Relaxed structures: Pnma Ni3B(010) on Fm-3m TiC(100)

3 cells of Ni3B(010) on 7 of TiC(100), with [10-1] along [01-3]; the film is strained by +2.2% and −4.0% in the plane and +1.1% along its normal. The learned potential PET-MAD placed the film on the substrate, for up to three pairs of terminations. DFT then relaxed up to 6 Å on each side of the interface, with the rest of the substrate held and the rest of the film rigid, and the same atoms of each slab alone.

The interface (24 B, 42 C, 72 Ni and 42 Ti atoms), relaxed in r2SCAN+rVV10:
180
Lattice="3.0589 6.1178 0 -9.1767 3.0589 0 0 0 38.4" pbc="T T F"
C -0.001 0 7.005
C -6.119 3.059 7.005
C -3.06 3.059 7.005
C -0.001 3.059 7.005
C -6.119 6.118 7.005
C -3.06 6.118 7.005
C -0.001 6.118 7.005
Ti -4.59 1.53 7.106
Ti -1.531 1.53 7.106
Ti -7.649 4.589 7.106
Ti -4.59 4.589 7.106
Ti -1.531 4.589 7.106
Ti 1.528 4.589 7.106
Ti -4.59 7.648 7.106
Ti -0.001 0.002 9.195
C -1.531 1.529 9.179
Ti -6.119 3.061 9.195
Ti -3.06 3.061 9.195
Ti -0.001 3.061 9.195
C -7.649 4.588 9.179
C -4.59 4.588 9.179
C -1.531 4.588 9.179
C 1.528 4.588 9.179
Ti -6.119 6.12 9.195
Ti -3.06 6.12 9.195
Ti -0.001 6.12 9.195
C -4.59 7.647 9.179
C -1.531 7.647 9.179
Ti -4.589 1.532 11.34
Ti -1.53 1.532 11.34
C -6.118 3.058 11.332
C -3.059 3.058 11.332
C 0 3.058 11.332
Ti -7.648 4.591 11.34
Ti -4.589 4.591 11.34
Ti -1.53 4.591 11.34
Ti 1.528 4.591 11.34
C -6.118 6.117 11.332
C -3.059 6.117 11.332
C 0 6.117 11.332
C 3.058 6.117 11.332
Ti -4.589 7.649 11.34
C -4.596 1.535 13.497
C -1.526 1.53 13.501
Ti -6.114 3.053 13.494
Ti -3.069 3.064 13.49
Ti -0.002 3.06 13.468
C -7.646 4.583 13.519
C -4.592 4.586 13.505
C -1.53 4.591 13.506
C 1.534 4.588 13.503
Ti -6.108 6.118 13.49
Ti -3.068 6.122 13.498
Ti -0.003 6.119 13.476
C -4.591 7.641 13.525
Ti -6.115 9.166 13.479
Ti -1.518 1.536 15.589
C 0.012 3.053 15.633
Ti -7.653 4.574 15.579
Ti -1.533 4.591 15.604
Ti 1.526 4.583 15.6
C 0.007 6.121 15.612
Ti -1.533 7.648 15.631
C -0.004 0.001 15.678
C -6.141 3.058 15.702
C -3.037 3.058 15.65
Ti -4.589 4.587 15.664
C -6.141 6.108 15.678
C -3.061 6.113 15.681
Ti -4.599 7.646 15.67
Ti 0.004 6.173 17.647
Ti -3.008 3.034 17.731
Ti -0.018 3.119 17.677
Ti -6.052 3.025 17.802
C -4.575 4.561 17.793
Ti -6.169 6.08 17.755
Ti -3.025 6.082 17.774
Ti 2.953 6.098 17.75
C -1.52 7.634 17.762
C -1.47 4.574 17.95
C -1.505 1.534 18.011
C 1.491 4.602 17.996
C -4.618 7.619 18.021
C -7.664 4.55 18.347
Ni -0.008 4.85 19.533
Ni 0.01 1.915 19.605
Ni -7.818 2.829 19.597
Ni -4.201 4.207 19.578
Ni -1.189 7.426 19.572
Ni -4.901 6.562 19.665
Ni 2.248 4.675 20.004
Ni -2.005 0.92 20.095
Ni -1.859 3.614 20.086
Ni -6.862 5.012 20.173
Ni -2.853 6.033 20.453
Ni -5.701 2.764 20.555
B -1.097 2.252 21.433
B 1.081 5.476 21.413
B -6.157 6.431 21.438
Ni 0.591 3.441 21.516
B -3.008 4.441 21.549
Ni 0.064 0.562 21.559
Ni -3.444 2.478 21.564
B -7.169 3.467 21.614
Ni -0.827 5.786 21.594
Ni -4.925 4.869 21.682
B -2.039 7.399 21.695
Ni -4.447 7.593 21.719
Ni -1.965 0.933 22.723
Ni -1.625 3.712 22.725
Ni -7.072 5.075 22.743
Ni -6.799 7.769 22.728
Ni -5.739 2.778 22.904
Ni -2.955 6.024 22.855
Ni -0.09 2.17 23.609
Ni -7.978 2.95 23.636
Ni -3.811 3.93 23.65
Ni 0.222 4.949 23.628
Ni -1.089 7.289 23.63
Ni -5.192 6.273 23.658
Ni -2.353 2.427 24.866
B -4.785 2.61 24.866
B -0.706 3.629 24.866
Ni -5.956 4.233 24.867
B -7.887 4.509 24.867
Ni -1.877 5.253 24.867
B -3.808 5.529 24.867
Ni 2.201 6.273 24.867
Ni -7.451 6.505 24.866
B 0.27 6.548 24.867
Ni -3.372 7.525 24.866
B -5.805 7.708 24.866
Ni -0.078 2.188 26.111
Ni -7.942 2.925 26.104
Ni -3.863 3.945 26.104
Ni 0.215 4.964 26.104
Ni -5.176 6.266 26.111
Ni -1.097 7.286 26.111
Ni -1.956 0.961 26.935
Ni -5.74 2.719 26.928
Ni -1.662 3.738 26.928
Ni -7.054 5.039 26.935
Ni -2.976 6.059 26.935
Ni -6.76 7.817 26.928
Ni 0.14 0.686 28.181
B -1.039 2.296 28.157
Ni -3.472 2.487 28.179
B -7.115 3.452 28.15
Ni 0.606 3.506 28.179
B -3.037 4.472 28.15
Ni -4.958 4.764 28.181
B 1.042 5.492 28.15
Ni -0.88 5.784 28.181
B -6.137 6.374 28.157
B -2.058 7.394 28.157
Ni -4.492 7.585 28.179
Ni -1.984 0.944 29.378
Ni -5.721 2.723 29.381
Ni -1.643 3.743 29.381
Ni -7.083 5.023 29.378
Ni -3.004 6.042 29.378
Ni -6.741 7.822 29.381
Ni -0.122 2.125 30.311
Ni -7.911 2.907 30.33
Ni -3.833 3.927 30.33
Ni 0.246 4.946 30.33
Ni -5.22 6.203 30.311
Ni -1.142 7.223 30.311
B -4.878 2.587 31.278
B -0.799 3.607 31.278
B -7.81 4.551 31.302
B -3.731 5.57 31.302
B 0.347 6.59 31.302
B -5.898 7.685 31.278
Ni -2.379 2.397 31.409
Ni 1.7 3.417 31.409
Ni -3.398 7.495 31.409
Ni -5.942 4.193 31.468
Ni -1.863 5.213 31.468
Ni 2.215 6.233 31.468

The strained slab of Pnma Ni3B(010) alone (24 B and 72 Ni atoms), relaxed in r2SCAN+rVV10:
96
Lattice="3.0589 6.1178 0 -9.1767 3.0589 0 0 0 25.6" pbc="T T F"
Ni 0.01 2.186 6.912
Ni -8.014 2.932 6.879
Ni -3.936 3.953 6.879
Ni 0.143 4.972 6.878
Ni -5.089 6.266 6.912
Ni -1.01 7.285 6.912
Ni -1.872 0.938 7.505
Ni -5.773 2.674 7.507
Ni -1.695 3.693 7.506
Ni -6.97 5.016 7.505
Ni -2.892 6.037 7.505
Ni -6.793 7.772 7.507
Ni 0.133 0.64 8.837
B -1.041 2.279 8.772
Ni -3.447 2.466 8.807
B -7.092 3.447 8.758
Ni 0.631 3.485 8.807
B -3.013 4.467 8.757
Ni -4.965 4.719 8.837
B 1.064 5.486 8.758
Ni -0.887 5.738 8.837
B -6.139 6.357 8.772
B -2.06 7.377 8.772
Ni -4.467 7.564 8.807
Ni -1.961 0.934 10.026
Ni -5.738 2.695 10.038
Ni -1.659 3.714 10.038
Ni -7.059 5.012 10.026
Ni -2.98 6.032 10.026
Ni -6.758 7.793 10.038
Ni -0.079 2.164 10.852
Ni -7.935 2.901 10.865
Ni -3.856 3.921 10.865
Ni 0.222 4.941 10.865
Ni -5.177 6.242 10.852
Ni -1.099 7.262 10.852
Ni -2.351 2.403 12.091
B -4.783 2.586 12.091
B -0.704 3.605 12.091
Ni -5.954 4.209 12.092
B -7.885 4.485 12.093
Ni -1.875 5.229 12.092
B -3.806 5.505 12.093
Ni 2.203 6.249 12.092
Ni -7.449 6.481 12.091
B 0.272 6.525 12.093
Ni -3.37 7.501 12.091
B -5.803 7.684 12.091
Ni -0.076 2.164 13.336
Ni -7.94 2.901 13.329
Ni -3.861 3.921 13.329
Ni 0.217 4.94 13.329
Ni -5.174 6.242 13.336
Ni -1.095 7.262 13.336
Ni -1.954 0.937 14.16
Ni -5.738 2.695 14.154
Ni -1.66 3.714 14.154
Ni -7.052 5.015 14.16
Ni -2.974 6.035 14.16
Ni -6.758 7.793 14.154
Ni 0.142 0.662 15.406
B -1.037 2.272 15.382
Ni -3.47 2.463 15.404
B -7.113 3.428 15.375
Ni 0.608 3.482 15.404
B -3.035 4.448 15.375
Ni -4.956 4.74 15.406
B 1.044 5.468 15.375
Ni -0.878 5.76 15.406
B -6.135 6.35 15.382
B -2.056 7.37 15.382
Ni -4.49 7.561 15.404
Ni -1.982 0.92 16.603
Ni -5.719 2.699 16.606
Ni -1.641 3.719 16.606
Ni -7.081 4.999 16.603
Ni -3.002 6.018 16.603
Ni -6.739 7.798 16.606
Ni -0.12 2.101 17.536
Ni -5.218 6.179 17.536
Ni -1.14 7.199 17.536
Ni -7.909 2.883 17.555
Ni -3.83 3.903 17.555
Ni 0.248 4.922 17.555
B -4.876 2.563 18.503
B -0.797 3.583 18.503
B -7.808 4.527 18.527
B -3.729 5.546 18.527
B 0.349 6.566 18.527
B -5.896 7.661 18.503
Ni -2.377 2.373 18.634
Ni -7.475 6.452 18.634
Ni -3.397 7.471 18.634
Ni -5.94 4.169 18.694
Ni -1.861 5.189 18.694
Ni 2.217 6.209 18.694

The interface (24 B, 42 C, 72 Ni and 42 Ti atoms), relaxed in r2SCAN+rVV10:
180
Lattice="3.0589 6.1178 0 -9.1767 3.0589 0 0 0 38.4" pbc="T T F"
C -0.001 0 6.78
C -6.119 3.059 6.78
C -3.06 3.059 6.78
C -0.001 3.059 6.78
C -6.119 6.118 6.78
C -3.06 6.118 6.78
C -0.001 6.118 6.78
Ti -4.59 1.53 6.881
Ti -1.531 1.53 6.881
Ti -7.649 4.589 6.881
Ti -4.59 4.589 6.881
Ti -1.531 4.589 6.881
Ti 1.528 4.589 6.881
Ti -4.59 7.648 6.881
Ti -0.001 0.002 8.97
C -1.531 1.529 8.953
Ti -6.119 3.061 8.97
Ti -3.06 3.061 8.97
Ti -0.001 3.061 8.97
C -7.649 4.588 8.953
C -4.59 4.588 8.953
C -1.531 4.588 8.953
C 1.528 4.588 8.953
Ti -6.119 6.12 8.97
Ti -3.06 6.12 8.97
Ti -0.001 6.12 8.97
C -4.59 7.647 8.953
C -1.531 7.647 8.953
Ti -4.589 1.532 11.114
Ti -1.53 1.532 11.114
C -6.118 3.058 11.107
C -3.059 3.058 11.107
C 0 3.058 11.107
Ti -7.648 4.591 11.114
Ti -4.589 4.591 11.114
Ti -1.53 4.591 11.114
Ti 1.528 4.591 11.114
C -6.118 6.117 11.107
C -3.059 6.117 11.107
C 0 6.117 11.107
C 3.058 6.117 11.107
Ti -4.589 7.649 11.114
C -4.592 1.535 13.263
C -1.526 1.525 13.276
Ti -6.122 3.063 13.268
Ti -3.062 3.061 13.262
Ti 0.003 3.058 13.262
C -7.648 4.587 13.298
C -4.594 4.593 13.27
C -1.528 4.589 13.27
C 1.534 4.589 13.277
Ti -6.117 6.123 13.276
Ti -3.068 6.124 13.266
Ti 0.006 6.115 13.261
C -4.596 7.648 13.288
Ti -6.119 9.171 13.276
Ti -4.583 1.534 15.379
Ti -1.52 1.522 15.403
C 0.003 3.049 15.419
C -6.13 3.069 15.449
C -3.048 3.057 15.403
Ti -7.655 4.582 15.412
Ti -4.594 4.599 15.414
Ti -1.533 4.588 15.379
Ti 1.533 4.586 15.429
C -3.059 6.125 15.413
C -0.001 6.12 15.408
Ti -4.598 7.659 15.445
C -9.171 3.064 15.484
C -6.135 6.114 15.481
C -4.579 1.535 17.515
Ti -6.054 3.041 17.524
Ti -3.026 3.048 17.474
Ti -0.05 3.096 17.475
C -4.564 4.58 17.533
Ti -3.023 6.121 17.471
Ti -0.037 6.141 17.467
C -1.536 1.525 17.64
C -1.533 4.586 17.583
C 1.5 4.609 17.582
Ti -6.144 6.103 17.592
Ti 3.025 6.118 17.62
C -4.588 7.624 17.643
C -7.66 4.589 17.865
Ni -3.975 4.614 19.309
Ni -4.263 1.638 19.355
Ni 1.017 4.929 19.39
Ni -4.488 7.09 19.447
Ni -7.37 3.476 19.55
Ni -1.469 4.369 19.518
Ni -1.723 1.435 19.612
Ni 0.752 2.456 19.595
B -2.979 3.008 20.168
B -0.479 6.105 20.303
Ni -6.275 5.534 20.592
Ni -2.516 6.352 20.703
B -3.467 8.164 20.745
Ni -6.117 8.338 20.659
B 0.041 1.083 20.802
Ni -5.099 3.312 20.837
B 1.596 3.887 20.892
B -4.406 5.432 20.986
Ni -3.446 1.613 21.611
Ni -3.077 4.249 21.738
Ni 0.813 5.52 21.718
Ni 0.592 2.618 21.937
Ni -7.322 3.506 21.92
Ni -4.576 7.019 21.961
Ni -1.307 5.659 22.637
Ni -0.361 0.515 22.731
Ni -5.651 1.903 22.695
Ni -1.599 2.748 22.661
Ni -5.339 4.759 22.751
Ni -6.768 7.033 22.76
B -2.177 4.284 23.833
Ni -2.466 0.83 23.892
Ni -3.859 3.097 23.89
B -6.27 3.331 23.925
Ni 0.138 4.131 23.913
Ni -3.381 5.924 23.894
B -1.322 7.201 23.933
B -0.256 2.127 23.961
Ni -7.495 4.919 23.962
B 1.753 5.35 24.008
B -5.312 6.295 23.999
Ni -4.896 8.276 24.004
Ni -0.318 0.559 25.175
Ni -1.631 2.88 25.182
Ni -5.416 4.637 25.175
Ni -1.338 5.657 25.175
Ni -6.729 6.959 25.182
Ni -2.65 7.978 25.182
Ni -3.509 1.653 26.006
Ni 0.57 2.673 26.006
Ni -7.293 3.411 26
Ni -3.215 4.431 26
Ni 0.864 5.451 26
Ni -4.529 6.751 26.006
B 0.515 1.09 27.236
Ni -1.416 1.375 27.225
B -2.595 2.991 27.239
Ni -5.016 3.178 27.23
B 1.484 4.011 27.239
Ni -0.938 4.197 27.23
B -4.583 5.168 27.236
Ni -6.514 5.454 27.225
B -0.504 6.188 27.236
Ni -2.436 6.473 27.225
B -3.615 8.089 27.239
Ni -6.036 8.276 27.23
Ni -3.51 1.65 28.469
Ni 0.568 2.67 28.469
Ni -7.292 3.421 28.478
Ni -3.213 4.441 28.478
Ni 0.865 5.46 28.478
Ni -4.53 6.748 28.469
Ni -0.319 0.56 29.267
Ni -1.639 2.87 29.253
Ni -5.417 4.638 29.267
Ni -1.339 5.658 29.267
Ni -6.737 6.949 29.253
Ni -2.658 7.968 29.253
B -0.29 2.134 30.517
Ni -3.878 3.106 30.529
B -6.332 3.316 30.491
Ni 0.2 4.125 30.529
B -2.253 4.336 30.491
B 1.825 5.355 30.491
B -5.388 6.213 30.517
B -1.31 7.232 30.517
Ni -4.898 8.204 30.529
Ni -2.44 0.842 30.576
Ni -7.538 4.921 30.576
Ni -3.459 5.941 30.576
Ni -0.299 0.53 31.666
Ni -1.635 2.911 31.675
Ni -5.397 4.609 31.666
Ni -1.319 5.628 31.666
Ni -6.733 6.99 31.675
Ni -2.655 8.009 31.675

The strained slab of Pnma Ni3B(010) alone (24 B and 72 Ni atoms), relaxed in r2SCAN+rVV10:
96
Lattice="3.0589 6.1178 0 -9.1767 3.0589 0 0 0 25.6" pbc="T T F"
Ni -3.537 1.685 6.695
Ni 0.539 2.712 6.693
Ni -7.285 3.362 6.679
Ni -3.21 4.383 6.681
Ni 0.87 5.406 6.682
Ni -4.562 6.784 6.695
B 0.552 1.106 7.83
Ni -1.388 1.359 7.809
B -4.552 5.18 7.834
Ni -6.491 5.434 7.809
B -0.474 6.2 7.835
Ni -2.412 6.455 7.808
B -2.587 2.973 7.872
Ni -5.047 3.187 7.861
B 1.494 3.994 7.873
Ni -0.97 4.208 7.861
B -3.608 8.071 7.873
Ni -6.066 8.29 7.862
Ni -3.502 1.651 9.104
Ni 0.576 2.672 9.103
Ni -7.298 3.419 9.12
Ni -3.219 4.438 9.12
Ni 0.861 5.459 9.12
Ni -4.522 6.749 9.104
Ni -0.324 0.577 9.915
Ni -1.631 2.886 9.904
Ni -5.423 4.653 9.914
Ni -1.345 5.674 9.914
Ni -6.73 6.965 9.904
Ni -2.651 7.984 9.904
B -6.326 3.311 11.15
B -2.248 4.331 11.15
B 1.832 5.351 11.149
Ni -2.416 0.849 11.156
B -0.27 2.154 11.155
Ni -3.907 3.127 11.151
Ni 0.172 4.148 11.151
Ni -7.514 4.928 11.155
Ni -3.436 5.948 11.156
B -5.369 6.231 11.154
B -1.29 7.251 11.154
Ni -4.927 8.225 11.151
Ni -0.32 0.566 12.386
Ni -1.633 2.888 12.394
Ni -5.419 4.645 12.386
Ni -1.34 5.665 12.386
Ni -6.731 6.966 12.394
Ni -2.653 7.986 12.394
Ni -3.511 1.661 13.217
Ni 0.567 2.681 13.217
Ni -7.296 3.419 13.211
Ni -3.217 4.439 13.211
Ni 0.862 5.458 13.211
Ni -4.531 6.759 13.217
B 0.513 1.097 14.447
Ni -1.419 1.383 14.436
Ni -5.019 3.186 14.441
Ni -0.94 4.205 14.441
B -4.585 5.176 14.447
Ni -6.517 5.461 14.436
B -0.507 6.195 14.447
Ni -2.438 6.481 14.436
Ni -6.038 8.284 14.441
B -2.597 2.999 14.45
B 1.481 4.019 14.45
B -3.617 8.097 14.45
Ni -3.513 1.658 15.681
Ni 0.566 2.678 15.681
Ni -7.294 3.429 15.69
Ni -3.215 4.448 15.69
Ni 0.863 5.468 15.69
Ni -4.532 6.756 15.681
Ni -0.322 0.567 16.479
Ni -1.641 2.878 16.464
Ni -5.42 4.646 16.479
Ni -1.341 5.666 16.479
Ni -6.739 6.956 16.464
Ni -2.661 7.976 16.464
B -0.292 2.142 17.729
Ni -3.881 3.114 17.74
B -6.334 3.324 17.702
Ni 0.198 4.133 17.74
B -2.255 4.343 17.702
B 1.823 5.363 17.702
B -5.39 6.22 17.729
B -1.312 7.24 17.729
Ni -4.9 8.212 17.74
Ni -2.442 0.85 17.788
Ni -7.54 4.929 17.788
Ni -3.462 5.948 17.788
Ni -0.301 0.538 18.878
Ni -1.637 2.919 18.886
Ni -5.399 4.616 18.878
Ni -1.321 5.636 18.878
Ni -6.735 6.997 18.886
Ni -2.657 8.017 18.886

The interface (24 B, 42 C, 72 Ni and 42 Ti atoms), relaxed in r2SCAN+rVV10:
180
Lattice="3.0589 6.1178 0 -9.1767 3.0589 0 0 0 38.4" pbc="T T F"
C -0.001 0 6.93
C -6.119 3.059 6.93
C -3.06 3.059 6.93
C -0.001 3.059 6.93
C -6.119 6.118 6.93
C -3.06 6.118 6.93
C -0.001 6.118 6.93
Ti -4.59 1.53 7.031
Ti -1.531 1.53 7.031
Ti -7.649 4.589 7.031
Ti -4.59 4.589 7.031
Ti -1.531 4.589 7.031
Ti 1.528 4.589 7.031
Ti -4.59 7.648 7.031
Ti -0.001 0.002 9.12
C -1.531 1.529 9.103
Ti -6.119 3.061 9.12
Ti -3.06 3.061 9.12
Ti -0.001 3.061 9.12
C -7.649 4.588 9.103
C -4.59 4.588 9.103
C -1.531 4.588 9.103
C 1.528 4.588 9.103
Ti -6.119 6.12 9.12
Ti -3.06 6.12 9.12
Ti -0.001 6.12 9.12
C -4.59 7.647 9.103
C -1.531 7.647 9.103
Ti -4.589 1.532 11.264
Ti -1.53 1.532 11.264
C -6.118 3.058 11.257
C -3.059 3.058 11.257
C 0 3.058 11.257
Ti -7.648 4.591 11.264
Ti -4.589 4.591 11.264
Ti -1.53 4.591 11.264
Ti 1.528 4.591 11.264
C -6.118 6.117 11.257
C -3.059 6.117 11.257
C 0 6.117 11.257
C 3.058 6.117 11.257
Ti -4.589 7.649 11.264
Ti 0.004 0.006 13.404
C -1.532 1.536 13.44
Ti -6.111 3.061 13.417
Ti -3.066 3.062 13.42
Ti 0 3.065 13.407
C -7.643 4.594 13.408
C -4.59 4.583 13.444
C -1.536 4.594 13.424
C 1.53 4.59 13.421
Ti -6.118 6.115 13.408
Ti -3.055 6.116 13.42
Ti -0.008 6.122 13.414
C -4.587 7.648 13.441
C -1.531 7.646 13.426
Ti -1.543 1.542 15.532
Ti -7.645 4.59 15.536
Ti 1.543 4.617 15.527
Ti -4.586 7.643 15.532
C 0.004 0.014 15.572
Ti -4.576 1.525 15.581
C -6.118 3.042 15.6
C -3.062 3.054 15.632
C -0.01 3.07 15.563
Ti -4.591 4.59 15.578
Ti -1.546 4.578 15.563
C -6.105 6.132 15.586
C -3.072 6.113 15.606
C 0.015 6.124 15.58
Ti 0.008 0.066 17.625
Ti 0.026 3.131 17.604
C -7.646 4.622 17.623
Ti -6.16 6.139 17.636
Ti -6.109 3.014 17.667
C -1.54 4.577 17.702
C 1.562 4.616 17.744
Ti -3.01 6.084 17.697
Ti 0.023 6.059 17.655
C -1.516 7.61 17.706
Ti -3.084 3.045 17.766
C -4.64 4.585 17.876
C -1.491 1.534 17.998
C -4.61 7.655 18.007
B -7.623 4.698 19.131
B -2.034 1.076 19.471
B -4.943 8.225 19.486
Ni -1.555 4.56 19.601
Ni 2.096 5.135 19.628
Ni -4.616 6.326 19.622
Ni -1.198 7.274 19.563
Ni -5.665 4.311 19.659
Ni -0.371 2.141 19.762
B 0.33 4.124 19.994
B -2.733 6.111 20.131
B -4.377 2.966 20.165
Ni -7.423 6.048 20.676
Ni -3.22 7.992 20.652
Ni -7.909 3.623 20.757
Ni -2.524 2.422 20.875
Ni 0.241 5.857 20.89
Ni -3.638 4.619 21.026
Ni -5.632 7.571 21.594
Ni -0.893 0.811 21.718
Ni -0.48 3.611 21.754
Ni -5.886 4.749 21.908
Ni -1.893 6.087 21.867
Ni -4.544 2.573 22.037
B -8.739 3.028 22.883
Ni 1.47 4.842 22.898
Ni -8.178 5.049 22.948
B -1.384 2.243 23.007
Ni -6.803 2.805 23.003
Ni -2.521 3.885 23.043
B -0.48 5.163 23.014
Ni -4.132 6.196 22.991
B -6.516 6.29 22.966
Ni -3.04 1.04 23.07
B -4.436 4.216 23.147
B -2.508 7.383 23.19
Ni -0.791 0.781 24.239
Ni -0.471 3.56 24.247
Ni -5.645 7.66 24.21
Ni -5.915 4.887 24.295
Ni -1.807 5.895 24.3
Ni -4.608 2.588 24.355
Ni -2.385 2.35 25.09
Ni -7.777 3.651 25.096
Ni -3.699 4.67 25.096
Ni 0.38 5.69 25.096
Ni -7.483 6.428 25.09
Ni -3.405 7.448 25.09
B -1.756 0.908 26.334
Ni -0.109 2.109 26.334
B -3.755 3.087 26.334
Ni -5.685 3.363 26.333
B 0.324 4.107 26.334
Ni -1.606 4.382 26.333
B -6.854 4.986 26.334
Ni 2.472 5.402 26.333
B -2.776 6.006 26.334
Ni -5.207 6.187 26.334
Ni -1.129 7.207 26.334
B -4.774 8.185 26.334
Ni -2.379 2.354 27.57
Ni -7.786 3.652 27.558
Ni -3.708 4.672 27.558
Ni 0.371 5.691 27.558
Ni -7.477 6.432 27.57
Ni -3.399 7.452 27.57
Ni -0.809 0.789 28.376
Ni -4.576 2.55 28.385
Ni -0.498 3.57 28.385
Ni -5.908 4.867 28.376
Ni -1.829 5.887 28.376
Ni -5.596 7.649 28.385
Ni 0.979 2.042 29.601
B -1.419 2.226 29.638
Ni -6.671 2.842 29.578
B -8.625 3.1 29.642
Ni -2.592 3.862 29.578
B -4.547 4.12 29.642
Ni 1.486 4.882 29.578
B -0.468 5.139 29.642
Ni -4.119 6.121 29.601
B -6.517 6.305 29.638
Ni -0.041 7.14 29.601
B -2.439 7.325 29.638
Ni -0.762 0.815 30.908
Ni -4.661 2.557 30.904
Ni -0.583 3.576 30.904
Ni -5.86 4.894 30.908
Ni -1.782 5.913 30.908
Ni -5.681 7.655 30.904
Ni -2.463 2.324 31.483
Ni 1.616 3.344 31.483
Ni -7.706 3.621 31.518
Ni -3.627 4.641 31.518
Ni 0.451 5.66 31.518
Ni -3.482 7.422 31.483

The strained slab of Pnma Ni3B(010) alone (24 B and 72 Ni atoms), relaxed in r2SCAN+rVV10:
96
Lattice="3.0589 6.1178 0 -9.1767 3.0589 0 0 0 25.6" pbc="T T F"
Ni -5.697 3.4 6.905
Ni -1.619 4.419 6.905
Ni 2.46 5.439 6.905
Ni -0.064 2.142 6.962
B -3.819 3.066 7.04
B 0.259 4.085 7.04
Ni -5.162 6.221 6.962
Ni -1.083 7.24 6.962
B -4.839 8.164 7.04
B -1.658 0.948 7.063
B -6.756 5.026 7.063
B -2.677 6.046 7.063
Ni -7.798 3.684 8.037
Ni -3.719 4.704 8.037
Ni 0.359 5.724 8.037
Ni -2.335 2.426 8.05
Ni -7.433 6.505 8.05
Ni -3.355 7.524 8.05
Ni -0.815 0.826 8.979
Ni -4.547 2.603 8.983
Ni -0.469 3.623 8.983
Ni -5.913 4.904 8.979
Ni -1.834 5.924 8.979
Ni -5.567 7.701 8.983
Ni -3.066 1.066 10.185
Ni 1.013 2.086 10.185
B -1.408 2.272 10.217
Ni -6.67 2.869 10.178
B -8.602 3.152 10.221
Ni -2.591 3.888 10.178
B -4.523 4.172 10.221
Ni 1.487 4.908 10.178
B -0.445 5.192 10.221
Ni -4.085 6.165 10.185
B -6.506 6.35 10.217
B -2.427 7.37 10.217
Ni -4.576 2.586 11.445
Ni -0.498 3.605 11.445
Ni -5.596 7.684 11.445
Ni -0.791 0.825 11.453
Ni -5.89 4.904 11.453
Ni -1.811 5.924 11.453
Ni -2.376 2.376 12.257
Ni -7.768 3.676 12.263
Ni -3.689 4.696 12.263
Ni 0.389 5.716 12.263
Ni -7.474 6.454 12.257
Ni -3.395 7.474 12.257
B -1.746 0.933 13.501
Ni -0.099 2.134 13.501
B -3.745 3.113 13.501
Ni -5.675 3.388 13.501
B 0.334 4.132 13.501
Ni -1.597 4.408 13.501
B -6.844 5.012 13.501
Ni 2.482 5.428 13.501
B -2.766 6.031 13.501
Ni -5.198 6.213 13.501
Ni -1.119 7.233 13.501
B -4.764 8.211 13.501
Ni -2.369 2.379 14.737
Ni -7.777 3.678 14.725
Ni -3.698 4.697 14.725
Ni 0.38 5.717 14.725
Ni -7.468 6.458 14.737
Ni -3.389 7.478 14.737
Ni -0.8 0.814 15.543
Ni -5.898 4.893 15.543
Ni -1.819 5.913 15.543
Ni -4.567 2.576 15.552
Ni -0.488 3.596 15.552
Ni -5.586 7.674 15.552
Ni -6.661 2.868 16.745
Ni -2.583 3.888 16.745
Ni 1.496 4.907 16.745
Ni -3.09 1.048 16.768
Ni 0.989 2.068 16.768
B -1.409 2.252 16.805
B -8.616 3.126 16.81
B -4.537 4.145 16.81
B -0.458 5.165 16.81
Ni -4.11 6.146 16.768
B -6.507 6.331 16.805
B -2.429 7.35 16.805
Ni -0.752 0.841 18.075
Ni -4.652 2.582 18.072
Ni -0.573 3.602 18.072
Ni -5.851 4.919 18.075
Ni -1.772 5.939 18.075
Ni -5.671 7.68 18.072
Ni -2.453 2.349 18.65
Ni 1.626 3.369 18.65
Ni -7.696 3.647 18.686
Ni -3.618 4.666 18.686
Ni 0.461 5.686 18.686
Ni -3.473 7.448 18.65
